Relaxed crystal structures

CuFeInO4 (P2/m), relaxed in r2SCAN+U:
{"group": "P2/m", "cell": {"a": 5.852, "b": 3.405, "c": 8.432, "beta": 103.02}, "sites": [["In", "1a", 0, 0, 0], ["In", "1e", 0.5, 0.5, 0], ["Fe", "2m", 0.2117, 0, 0.6359], ["Cu", "2n", 0.7144, 0.5, 0.6427], ["O", "2m", 0.2961, 0, 0.874], ["O", "2n", 0.7907, 0.5, 0.8774], ["O", "2m", 0.117, 0, 0.3815], ["O", "2n", 0.6465, 0.5, 0.3943]]}

CuFeScO4 (P2/m), relaxed in r2SCAN+U:
{"group": "P2/m", "cell": {"a": 5.785, "b": 3.362, "c": 8.346, "beta": 102.81}, "sites": [["Sc", "1a", 0, 0, 0], ["Sc", "1e", 0.5, 0.5, 0], ["Fe", "2m", 0.2147, 0, 0.64], ["Cu", "2n", 0.7163, 0.5, 0.6469], ["O", "2m", 0.2986, 0, 0.8795], ["O", "2n", 0.7929, 0.5, 0.8833], ["O", "2m", 0.1148, 0, 0.3795], ["O", "2n", 0.6441, 0.5, 0.3932]]}

CuFeInO4 (P21/m), relaxed in r2SCAN+U:
{"group": "P2_1/m", "cell": {"a": 5.862, "b": 3.383, "c": 8.506, "beta": 103.48}, "sites": [["In", "2e", 0.7435, 0.25, -0.0058], ["Fe", "2e", 0.9639, 0.25, 0.6461], ["Cu", "2e", 0.4566, 0.75, 0.6353], ["O", "2e", 0.046, 0.25, 0.8808], ["O", "2e", 0.5373, 0.75, 0.8712], ["O", "2e", 0.8989, 0.25, 0.3818], ["O", "2e", 0.364, 0.75, 0.3951]]}

MgFeInO4 (P2/m), relaxed in r2SCAN+U:
{"group": "P2/m", "cell": {"a": 5.793, "b": 3.344, "c": 8.743, "beta": 102.82}, "sites": [["In", "1a", 0, 0, 0], ["In", "1e", 0.5, 0.5, 0], ["Fe", "2m", 0.2124, 0, 0.6401], ["Mg", "2n", 0.7164, 0.5, 0.6477], ["O", "2m", 0.2935, 0, 0.8708], ["O", "2n", 0.7902, 0.5, 0.8811], ["O", "2m", 0.1235, 0, 0.3873], ["O", "2n", 0.6367, 0.5, 0.3868]]}

MgFeInO4 (P21/m), relaxed in r2SCAN+U:
{"group": "P2_1/m", "cell": {"a": 5.79, "b": 3.344, "c": 8.771, "beta": 102.78}, "sites": [["In", "2e", 0.7429, 0.25, -0.0045], ["Fe", "2e", 0.9624, 0.25, 0.649], ["Mg", "2e", 0.4656, 0.75, 0.6408], ["O", "2e", 0.0431, 0.25, 0.8773], ["O", "2e", 0.5405, 0.75, 0.8756], ["O", "2e", 0.8922, 0.25, 0.3835], ["O", "2e", 0.3674, 0.75, 0.3892]]}

CuFeInO4 (Cm), relaxed in r2SCAN+U:
{"group": "Cm", "cell": {"a": 17.52, "b": 3.419, "c": 9.088, "beta": 115.33}, "sites": [["In", "2a", 0.75, 0, 0], ["In", "2a", 0.0879, 0, 0.0267], ["In", "2a", 0.4213, 0, 0.0272], ["Fe", "2a", 0.5597, 0, 0.6487], ["Fe", "2a", 0.8973, 0, 0.6635], ["Fe", "2a", 0.277, 0, 0.3705], ["Cu", "2a", 0.2302, 0, 0.6507], ["Cu", "2a", 0.9437, 0, 0.3711], ["Cu", "2a", 0.6092, 0, 0.3833], ["O", "2a", 0.6108, 0, 0.8904], ["O", "2a", 1.0002, 0, 0.6302], ["O", "2a", 0.9495, 0, 0.8988], ["O", "2a", 0.3459, 0, 0.6393], ["O", "2a", 0.2812, 0, 0.8854], ["O", "2a", 0.6615, 0, 0.6271], ["O", "2a", 0.8885, 0, 0.1378], ["O", "2a", 0.5004, 0, 0.4036], ["O", "2a", 0.2256, 0, 0.1336], ["O", "2a", 0.8316, 0, 0.4071], ["O", "2a", 0.5598, 0, 0.1471], ["O", "2a", 0.1811, 0, 0.4114]]}

CuGaCrO4 (C2/c), relaxed in r2SCAN+U:
{"group": "I2/a", "cell": {"a": 5.808, "b": 8.556, "c": 5.771, "beta": 94.98}, "sites": [["Cu", "4e", 0.25, 0.375, 0], ["Cr", "4a", 0, 0, 0], ["Ga", "4c", 0.25, 0.75, 0.25], ["O", "8f", 0.9829, 0.2325, 0.0187], ["O", "8f", 0.2694, 0.5169, 0.7344]]}

CuGaCrO4 (Imma), relaxed in r2SCAN+U:
{"group": "Imma", "cell": {"a": 5.723, "b": 5.768, "c": 8.676}, "sites": [["Cr", "4a", 0, 0, 0], ["Cu", "4d", 0.25, 0.25, 0.75], ["Ga", "4e", 0, 0.25, 0.3584], ["O", "8h", 0, 0.9848, 0.2318], ["O", "8i", 0.2379, 0.25, 0.0159]]}

Cu2FeCrO4 (P2/m), relaxed in r2SCAN+U:
{"group": "P2/m", "cell": {"a": 5.2, "b": 3.006, "c": 5.984, "beta": 106.67}, "sites": [["Cr", "1a", 0, 0, 0], ["Fe", "1e", 0.5, 0.5, 0], ["Cu", "1g", 0.5, 0, 0.5], ["Cu", "1f", 0, 0.5, 0.5], ["O", "2m", 0.3875, 0, 0.1779], ["O", "2n", 0.8972, 0.5, 0.1769]]}

Cu2MnFeO4 (P-1), relaxed in r2SCAN+U:
{"group": "P-1", "cell": {"a": 3.08, "b": 5.208, "c": 6.007, "alpha": 72.49, "beta": 87.53, "gamma": 87.49}, "sites": [["Cu", "1a", 0, 0, 0], ["Cu", "1e", 0.5, 0.5, 0], ["Mn", "1f", 0.5, 0, 0.5], ["Fe", "1g", 0, 0.5, 0.5], ["O", "2i", 0.0397, 0.1096, 0.6798], ["O", "2i", 0.4837, 0.6114, 0.6765]]}

Cu5FeAl2Cr2O10 (C2/m), relaxed in r2SCAN+U:
{"group": "C2/m", "cell": {"a": 25.45, "b": 2.931, "c": 8.875, "beta": 140.02}, "sites": [["Fe", "2a", 0, 0, 0], ["Cr", "4i", 0.6025, 0, -0.0002], ["Al", "4i", 0.202, 0, 0.0009], ["Cu", "2c", 0, 0, 0.5], ["Cu", "4i", 0.2016, 0, 0.5037], ["Cu", "4i", 0.3996, 0, 0.4938], ["O", "4i", 0.117, 0, 0.1792], ["O", "4i", 0.7163, 0, 0.1706], ["O", "4i", 0.3109, 0, 0.1668], ["O", "4i", 0.908, 0, 0.1732], ["O", "4i", 0.513, 0, 0.1819]]}

Cu6Al2CrTiO10 (Cm), relaxed in r2SCAN+U:
{"group": "Cm", "cell": {"a": 25.993, "b": 2.916, "c": 6.623, "beta": 120.85}, "sites": [["Cr", "2a", -0.0013, 0, -0.0012], ["Cu", "2a", 0.3977, 0, -0.0005], ["Ti", "2a", 0.7926, 0, 0.0021], ["Al", "2a", 0.1908, 0, 0.0039], ["Al", "2a", 0.5954, 0, -0.0029], ["Cu", "2a", 0.9978, 0, 0.497], ["Cu", "2a", 0.3968, 0, 0.5035], ["Cu", "2a", 0.7889, 0, 0.5028], ["Cu", "2a", 0.1899, 0, 0.4966], ["Cu", "2a", 0.5965, 0, 0.5025], ["O", "2a", 0.9545, 0, 0.1712], ["O", "2a", 0.3386, 0, 0.1933], ["O", "2a", 0.7441, 0, 0.1721], ["O", "2a", 0.15, 0, 0.1688], ["O", "2a", 0.5578, 0, 0.1769], ["O", "2a", 0.4472, 0, 0.8152], ["O", "2a", 0.8327, 0, 0.8311], ["O", "2a", 0.2322, 0, 0.8277], ["O", "2a", 0.6388, 0, 0.8326], ["O", "2a", 0.0445, 0, 0.8272]]}

Cu8Al4CrGeO14 (Cm), relaxed in r2SCAN:
{"group": "Cm", "cell": {"a": 35.657, "b": 2.871, "c": 6.566, "beta": 120.44}, "sites": [["Cr", "2a", 0.9993, 0, -0.0009], ["Cu", "2a", 0.4259, 0, 0.0065], ["Ge", "2a", 0.8502, 0, 0.0085], ["Al", "2a", 0.2772, 0, 0.0001], ["Al", "2a", 0.7082, 0, -0.0026], ["Al", "2a", 0.1395, 0, -0.0001], ["Al", "2a", 0.5704, 0, -0.0004], ["Cu", "2a", 1.0004, 0, 0.4987], ["Cu", "2a", 0.4232, 0, 0.5056], ["Cu", "2a", 0.8482, 0, 0.5073], ["Cu", "2a", 0.2785, 0, 0.497], ["Cu", "2a", 0.7087, 0, 0.4988], ["Cu", "2a", 0.1394, 0, 0.4993], ["Cu", "2a", 0.5708, 0, 0.5027], ["O", "2a", 0.9681, 0, 0.1761], ["O", "2a", 0.383, 0, 0.1903], ["O", "2a", 0.8168, 0, 0.1698], ["O", "2a", 0.248, 0, 0.1688], ["O", "2a", 0.6794, 0, 0.1708], ["O", "2a", 0.1103, 0, 0.1716], ["O", "2a", 0.5425, 0, 0.1784], ["O", "2a", 0.4614, 0, 0.8127], ["O", "2a", 0.8778, 0, 0.8365], ["O", "2a", 0.3086, 0, 0.8295], ["O", "2a", 0.7396, 0, 0.8291], ["O", "2a", 0.1705, 0, 0.8297], ["O", "2a", 0.6018, 0, 0.8319], ["O", "2a", 0.0332, 0, 0.8276]]}

Cu8Al4CrGeO14 (Cm), relaxed in r2SCAN+U:
{"group": "Cm", "cell": {"a": 35.614, "b": 2.873, "c": 6.587, "beta": 120.3}, "sites": [["Cr", "2a", 0.9992, 0, -0.0005], ["Cu", "2a", 0.4257, 0, 0.0055], ["Ge", "2a", 0.8502, 0, 0.0078], ["Al", "2a", 0.2771, 0, -0.001], ["Al", "2a", 0.7082, 0, -0.0027], ["Al", "2a", 0.1395, 0, 0.0004], ["Al", "2a", 0.5703, 0, 0.0008], ["Cu", "2a", -0.0002, 0, 0.5005], ["Cu", "2a", 0.4237, 0, 0.5042], ["Cu", "2a", 0.8487, 0, 0.5059], ["Cu", "2a", 0.2785, 0, 0.4963], ["Cu", "2a", 0.7085, 0, 0.4985], ["Cu", "2a", 0.1392, 0, 0.4999], ["Cu", "2a", 0.5704, 0, 0.5039], ["O", "2a", 0.9674, 0, 0.1756], ["O", "2a", 0.383, 0, 0.1883], ["O", "2a", 0.8167, 0, 0.1677], ["O", "2a", 0.248, 0, 0.1679], ["O", "2a", 0.6794, 0, 0.1704], ["O", "2a", 0.1103, 0, 0.172], ["O", "2a", 0.5423, 0, 0.1787], ["O", "2a", 0.4611, 0, 0.8137], ["O", "2a", 0.8779, 0, 0.8366], ["O", "2a", 0.3087, 0, 0.8293], ["O", "2a", 0.7397, 0, 0.8293], ["O", "2a", 0.1705, 0, 0.8309], ["O", "2a", 0.6019, 0, 0.8337], ["O", "2a", 0.0333, 0, 0.8299]]}
